Relaxed structures: amorphous As24Ge11.5Te56.1Se8.4

A learned potential made each cell by melting and quenching, and set its density. DFT then relaxed only the atoms.

A cell of the glass (As20Ge9Se7Te46), relaxed in r2SCAN-D3:
82
Lattice="14.0124 0 0 0 14.0124 0 0 0 14.0124" pbc="T T T"
Te 8.135 6.996 0.197
Ge 0.532 1.243 0.334
As 2.213 5.804 0.305
Te 1.231 12.706 0.419
Te 9.572 10.415 1.043
Te 12.133 1.842 1.091
Te 4.758 8.189 1.281
Te 5.939 2.078 1.722
Te 9.719 5.331 1.674
As 12.127 10.498 1.667
As 1.86 2.786 1.759
Te 0.983 9.578 2.471
Te 4.588 13.8 2.528
As 13.865 6.052 2.615
Te 11.451 7.012 3.072
Te 3.668 9.963 3.138
Te 13.652 3.513 3.325
Te 12.179 12.397 3.437
Ge 0.858 12.187 3.458
Te 2.591 1.225 3.749
As 9.346 10.219 3.699
Te 7.761 12.286 3.76
Te 9.618 2.522 3.96
Se 7.704 8.474 4.1
Te 7.633 4.362 4.521
Te 1.051 7.133 4.724
Te 4.747 6.352 5.001
As 5.91 2.606 5.463
As 9.229 7.586 5.77
Te 12.538 8.731 6.046
Te 12.674 1.106 6.1
Se 2.395 3.509 6.134
Te 4.719 12.58 6.146
As 7.301 12.005 6.329
As 10.492 2.558 6.429
Se 11.469 4.79 6.442
Te 1.147 12.442 6.38
As 4.576 4.347 6.698
As 3.75 8.121 6.679
As 8.535 0.16 6.765
As 1.01 5.397 6.781
Te 10.01 9.838 6.936
As 12.076 13.002 7.511
Te 0.371 10.047 7.578
Te 6.81 1.818 7.843
Te 7.763 6.585 7.797
Te 6.01 8.67 8.046
As 2.757 6.411 8.234
Ge 4.474 12.65 8.711
As 11.821 5.088 8.79
Te 9.908 13.535 8.905
Te 13.947 3.408 9.204
Te 3.464 0.885 9.563
Te 9.878 3.532 9.623
Se 6.66 12.374 9.679
Te 3.316 10.549 9.811
Te 0.954 7.494 9.931
Te 13.412 13.383 9.887
Te 10.255 7.864 10.425
Ge 5.102 7.627 10.588
Te 6.676 5.413 10.713
Se 3.401 4.49 10.891
Ge 1.079 5.077 10.906
Ge 12.598 1.689 11.152
As 1.842 13.679 11.161
Ge 5.498 10.983 11.267
Te 12.856 10.591 11.463
Te 7.488 1.11 11.577
Se 6.772 9.068 11.695
Ge 8.874 6.18 11.862
As 1.014 1.816 12.032
As 10.389 4.255 12.098
Te 12.277 7.975 12.331
As 4.154 4.718 13.14
Se 0.272 5.009 13.15
Te 2.98 8.118 13.221
Te 11.24 13.891 13.204
Te 7.79 12.947 13.309
Te 5.075 12.323 13.444
Te 8.62 2.842 13.455
Te 4.013 2.117 13.702
Ge 12.817 11.883 13.742

A cell of the glass (As20Ge10Se7Te47), relaxed in r2SCAN-D3:
84
Lattice="14.1213 0 0 0 14.1213 0 0 0 14.1213" pbc="T T T"
Te 0.394 4.968 0.094
Te 11.461 10.317 0.185
As 13.76 0.242 0.319
Te 7.478 10.594 0.329
Te 8.46 3.223 0.765
Se 0.772 12.287 0.905
Te 4.49 13.231 1.165
Te 3.352 4.936 1.264
As 4.609 10.56 1.346
Ge 10.506 7.077 2.1
Te 10.021 1.43 2.212
Se 11.355 4.71 2.304
Se 2.39 9.852 2.255
Se 8.407 13.566 2.302
Ge 13.585 5.447 2.531
Te 13.455 1.517 2.566
Te 5.892 5 2.594
Te 13.495 8.085 2.6
Te 2.098 2.493 3.339
Te 5.769 7.907 3.589
Se 12.61 11.959 3.614
Te 9.111 10.085 3.783
Te 5.442 10.854 4.048
Te 5.825 1.261 4.148
Te 9.151 6.094 4.368
Ge 4.408 3.735 4.523
As 0.63 4.383 4.48
As 2.824 10.498 4.488
Te 2.237 13.146 4.517
Te 2.395 6.327 4.615
Ge 11.424 10.342 4.915
As 12.982 8.426 5.175
As 7.683 2.757 5.261
As 7.954 8.254 5.344
Ge 13.913 12.907 5.425
Ge 11.197 6.872 5.935
Ge 5.12 13.418 5.934
Te 12.853 1.131 6.079
Te 9.032 1.019 6.631
Te 5.963 4.188 6.702
Te 12.425 4.907 7.181
Te 11.217 11.432 7.291
Te 2.437 6.406 7.422
As 13.81 11.376 7.375
Te 2.064 2.328 7.511
Te 7.268 13.077 7.542
Te 9.866 8.085 7.7
Ge 3.963 0.534 7.783
Te 13.978 6.84 8.332
As 11.816 0.396 8.422
Te 5.948 7.677 8.446
Te 5.059 11.182 8.868
Te 8.578 4.539 8.994
As 3.635 3.799 9.071
Te 14.017 13.214 9.229
As 3.141 12.854 9.289
As 5.073 1.8 9.582
Te 12.366 2.567 9.925
As 7.884 6.873 9.969
Te 7.995 0.79 10.594
Te 4.098 7.157 10.568
Te 13.146 9.664 10.59
Te 9.095 10.124 10.696
As 3.814 0.336 11.11
As 1.624 1.585 11.138
Se 2.38 3.871 11.12
Ge 8.156 3.328 11.238
Te 10.377 12.567 11.196
Te 12.125 7.353 11.703
Te 6.251 10.556 11.838
As 6.245 6.466 11.933
Se 6.075 4.053 12.164
As 12.58 11.563 12.34
Te 11.553 1.704 12.444
Te 3.436 10.436 12.75
As 9.994 3.839 12.813
Ge 10.126 8.675 12.769
Te 6.538 0.084 12.94
Te 0.931 7.523 13.377
As 2.582 12.873 13.511
Te 1.696 1.741 13.77
Te 3.752 7.264 13.841
Te 8.715 6.886 14.014
As 8.608 12.957 14.116

A cell of the glass (As20Ge9Se7Te46), relaxed in r2SCAN-D3:
82
Lattice="14.0124 0 0 0 14.0124 0 0 0 14.0124" pbc="T T T"
As 4.238 2.861 0.223
Te 11.806 4.827 0.424
Te 2.464 4.847 0.474
Te 9.469 11.949 0.464
As 8.383 7.928 0.598
Te 6.034 9.053 0.632
Ge 12.258 8.911 0.884
Te 3.42 12.031 0.97
As 13.379 11.138 1.115
As 1.99 0.232 1.163
Te 7.283 1.374 1.663
Te 13.441 6.701 1.788
Te 11.719 0.458 1.902
Te 9.554 4.956 2.136
As 3.873 1.459 2.279
Te 0.326 2.937 2.438
Te 5.69 4.933 2.453
Te 10.045 8.999 2.451
Te 3.715 6.688 3.257
Te 6.13 11.932 3.281
Te 1.055 8.923 3.409
As 2.658 3.222 3.547
As 8.954 1.556 3.644
As 10.715 6.439 3.948
As 13.249 1.106 3.976
Te 3.886 10.467 4.126
Te 1.016 13.133 4.161
Te 9.84 13.014 4.293
As 5.213 8.263 4.71
Te 6.792 1.47 5.154
Te 11.836 10.714 5.192
Te 11.403 4.075 5.471
Te 7.512 4.679 5.457
Te 8.715 7.204 5.501
Te 7.528 11.446 5.6
As 2.957 0.164 5.65
As 0.001 8.372 5.699
As 2.005 2.408 5.811
Te 1.069 5.904 6.039
Te 4.289 3.529 6.564
As 10.382 13.941 6.758
Te 4.11 7.668 7.025
Ge 8.529 1.572 7.096
Te 1.519 10.08 7.101
As 9.336 3.963 7.233
Ge 12.864 5.351 7.283
Te 5.435 11.543 7.488
Te 13.038 11.267 7.575
Se 11.962 7.325 8.28
Te 9.465 12.081 8.319
Te 2.728 13.589 8.258
Te 6.483 7.813 8.397
Se 7.196 1.091 9.013
Te 0.922 1.469 9.047
Se 4.03 4.257 9.043
Se 12.626 3.923 9.198
As 7.05 12.721 9.24
Ge 5.951 5.559 9.62
Te 12.597 0.058 9.686
Te 1.404 7.616 9.966
Ge 12.058 5.985 10.288
Te 8.03 4.102 10.374
Se 4.25 10.205 10.988
Se 8.066 9.906 11.183
Te 9.643 6.068 11.449
Ge 3.388 8.045 11.588
Te 0.801 11.864 11.604
Te 11.782 1.591 11.821
As 13.919 6.653 11.925
Te 5.157 6.167 12.015
Te 0.746 4.148 12.363
Ge 6.115 10.525 12.442
As 8.693 13.337 12.361
Se 11.482 8.805 12.603
Te 2.697 1.219 12.793
Te 6.093 13.126 12.758
As 12.527 12.114 12.955
Ge 9.332 9.689 13.173
Te 8.879 1.709 13.45
As 13.225 0.363 13.718
Ge 1.456 10.744 13.838
Te 2.325 8.292 13.946

A cell of the glass (As18Ge9Se7Te44), relaxed in r2SCAN-D3:
78
Lattice="13.7893 0 0 0 13.7893 0 0 0 13.7893" pbc="T T T"
Te 13.013 5.899 0.035
Ge 1.362 13.786 0.287
As 9.091 0.451 0.417
Te 7.637 3.544 0.528
Ge 5.064 6.93 0.497
Te 0.076 2.313 0.551
As 8.322 10.405 0.565
Se 11.087 12.897 0.744
Ge 1.215 7.461 0.825
Se 2.966 5.825 0.952
Te 7.103 12.666 1.093
Te 4.399 2.695 1.477
Te 12.13 9.657 1.761
Se 4.744 10.221 1.942
Ge 6.979 9.44 2.416
Te 9.135 2.08 2.451
Te 0.924 12.433 2.524
Te 6.699 6.858 2.555
Te 10.614 6.546 2.868
As 0.518 8.501 2.946
Te 12.914 2.241 3.137
As 5.838 1.782 3.419
Ge 13.006 6.61 3.909
Te 1.718 0.798 4.012
Te 0.889 4.583 3.958
Te 4.368 13.333 4.126
Te 4.745 3.865 4.587
Te 9.945 4.523 4.692
Te 2.617 6.902 4.655
Te 7.526 10.648 4.663
Te 11.248 12.86 4.814
As 11.631 10.321 5.459
Te 3.975 10.036 5.639
As 1.289 10.199 5.693
As 8.103 6.043 5.82
As 9.322 9.185 5.861
Te 12.711 7.102 6.446
Te 5.455 0.145 6.567
Te 9.303 1.925 6.732
Te 6.398 4.263 6.74
As 1.387 7.948 6.76
Se 13.328 2.246 6.993
As 10.368 13.269 7.227
Te 4.333 11.659 7.797
Te 1.067 11.556 7.935
Te 12.079 10.714 8.05
Te 9.27 6.251 8.165
Te 8.474 10.174 8.152
Se 2.033 5.041 8.329
As 11.162 2.834 8.385
Te 5.414 7.034 8.412
As 12.077 0.537 8.723
Ge 1.009 2.943 8.807
As 7.675 7.919 9.413
Te 2.674 1.114 9.742
Te 4.876 2.705 9.821
Se 12.706 7.343 10.078
Te 8.871 3.087 10.312
Te 3.601 8.179 10.258
Ge 2.596 5.784 10.576
Te 7.935 0.484 10.706
Te 10.363 12.883 10.662
Te 13.232 3.292 10.902
Te 6.286 11.291 10.946
Ge 0.192 5.768 11.337
As 12.75 9.237 11.538
Te 3.677 11.862 11.539
As 3.929 4.064 11.868
Te 0.14 12.833 11.917
Te 6.057 5.532 12.257
As 6.95 9.357 12.609
As 11.793 0.431 12.666
Te 9.981 3.833 12.743
Te 1.385 9.218 12.651
Se 9.422 7.586 13.053
Ge 11.558 8.205 13.439
Te 3.952 0.264 13.629
As 4.62 9.244 13.565

A cell of the glass (As20Ge10Se6Te46), relaxed in r2SCAN-D3:
82
Lattice="14.0019 0 0 0 14.0019 0 0 0 14.0019" pbc="T T T"
Ge 4.513 1.621 0.075
As 2.504 4.639 0.07
Ge 3.838 8.457 0.409
Te 7.131 10.4 0.374
As 6.11 3.436 0.691
Te 10.21 7.906 0.803
Te 13.461 2.855 0.874
Te 1.383 7.733 0.915
As 6.921 12.971 0.89
Se 5.363 6.893 1.336
Te 12.15 10.741 1.342
As 12.002 5.198 1.491
Te 4.545 10.656 1.59
Te 9.748 3.928 1.919
Te 3.052 0.432 2.036
As 0.05 12.336 2.233
Se 2.935 4.228 2.409
Ge 1.327 2.488 2.614
Te 11.451 0.23 2.72
As 1.842 10.658 2.92
Te 5.407 1.124 3.688
As 8.607 12.865 3.71
Te 11.184 10.088 3.86
Te 12.475 5.83 4.049
Te 7.034 9.269 4.099
Te 6.845 5.189 4.268
Te 0.315 9.007 4.343
Ge 10.619 4.075 4.394
Ge 11.946 1.953 4.544
Te 2.583 7.354 4.692
As 10.717 12.452 4.91
Te 8.211 1.114 5.036
Ge 5.074 12.848 4.993
Te 0.523 2.268 5.117
Te 2.617 11.96 5.054
As 7.184 11.569 5.283
Ge 8.839 4.953 5.934
As 5.335 6.205 6.143
Ge 6.881 8.119 6.434
Te 3.933 2.162 6.696
Te 10.948 0.926 6.803
As 1.616 6.216 6.857
Te 9.33 7.292 7.002
Te 13.721 8.033 7.311
Te 9.604 11.212 7.286
As 7.679 3.367 7.453
As 3.464 9.213 7.472
Te 4.876 13.691 7.458
Te 11.561 3.554 7.935
Te 13.741 13.877 7.892
Te 5.883 9.707 8.315
Te 5.986 5.096 8.433
Se 3.147 7.057 8.576
Te 12 10.812 8.567
As 0.462 2.387 8.769
Te 1.891 10.898 8.803
Te 3.015 2.441 9.309
Te 12.605 6.402 9.379
Te 9.294 3.686 9.479
Te 8.373 0.117 9.854
Te 12.481 13.198 10.22
Te 3.167 12.38 10.68
Te 7.62 11.643 10.782
As 9.939 8.678 10.965
Te 13.592 2.054 11.171
Te 0.434 5.544 11.303
Se 7.927 7.525 11.633
Te 3.8 8.373 11.811
Te 13.873 10.126 11.891
Ge 7.53 0.786 12.206
Te 7.235 3.357 12.314
Ge 1.235 7.899 12.287
Te 9.804 10.963 12.332
Te 10.821 5.15 12.444
As 11.588 7.682 12.571
Se 2.792 2.578 12.793
As 2.026 11.259 12.865
As 5.471 13.657 12.941
As 8.615 6.182 13.516
As 4.891 5.301 13.584
Te 0.646 13.326 13.812
Se 8.927 13.98 13.986

A cell of the glass (As20Ge9Se7Te46), relaxed in r2SCAN-D3:
82
Lattice="14.0124 0 0 0 14.0124 0 0 0 14.0124" pbc="T T T"
Te 7.43 0.219 0.102
Te 6.137 6.55 0.101
Te 12.068 5.787 0.249
Te 11.77 0.284 0.392
Te 2.132 2.85 0.477
Ge 9.569 1.621 0.626
Te 6.389 3.819 0.712
Te 13.799 10.667 0.804
As 3.658 12.64 0.855
Ge 8.463 7.291 1.097
Te 2.769 5.516 1.387
Te 2.416 10.476 1.609
As 9.941 5.344 1.668
Te 5.858 11.163 1.937
As 1.33 1.622 2.673
As 12.793 12.169 2.784
Te 3.801 0.585 2.86
As 0.699 5.538 2.941
Te 11.902 8.425 3.129
As 10.712 10.763 3.068
Te 9.316 2.05 3.237
Te 7.853 8.642 3.219
Te 7.235 13.152 3.283
Te 4.151 7.559 3.567
As 11.866 2.467 3.809
Te 1.404 7.676 4.249
Te 1.465 3.481 4.526
Se 0.218 11.57 4.58
As 11.888 0.18 4.856
Te 5.938 2.692 4.906
Te 8.625 6.542 4.952
Te 4.744 9.939 5.078
As 11.212 7.171 5.264
As 0.342 13.907 5.33
As 4.259 0.783 5.598
Te 10.034 11.204 5.565
Te 5.268 5.099 5.939
Te 6.26 13.127 5.892
Ge 11.483 3.03 6.216
Te 2.623 10.614 6.684
Ge 10.915 9.066 6.812
Se 10.845 0.849 6.94
Te 6.983 8.673 7.026
Te 9.682 4.662 7.288
Te 13.592 3.924 7.436
Te 13.213 9.698 7.878
Te 0.584 13.619 7.878
Se 1.861 7.059 8.037
Te 7.853 2.745 8.421
As 6.185 4.758 8.442
As 12.315 12.216 8.373
As 3.483 9.017 8.596
Te 9.272 8.122 8.661
Te 9.211 12.246 8.728
Te 5.997 10.662 8.803
Te 3.966 3.512 9.142
Te 11.987 3.91 9.717
Ge 2.886 5.897 9.752
Te 6.302 0.26 9.962
Se 3.678 12.173 10.404
Te 11.996 8.007 10.493
As 2.277 10.189 10.48
Se 4.778 7.158 10.596
As 7.282 9.577 10.812
Te 12.815 12.056 10.965
As 2.559 0.25 11.063
Se 9.828 1.222 11.054
As 9.15 11.305 11.096
Te 13.538 2.402 11.444
Te 9.027 4.987 11.569
Te 1.352 5.288 11.736
Ge 8.231 13.546 11.652
Ge 11.932 0.393 11.776
Te 5.025 3.47 11.955
Te 0.308 7.796 11.976
As 4.778 0.837 12.081
As 3.521 8.638 12.095
Ge 10.613 6.894 12.416
Te 5.628 10.013 12.846
Te 1.38 13.909 13.393
Se 9.481 8.708 13.514
Ge 8.943 3.931 13.941
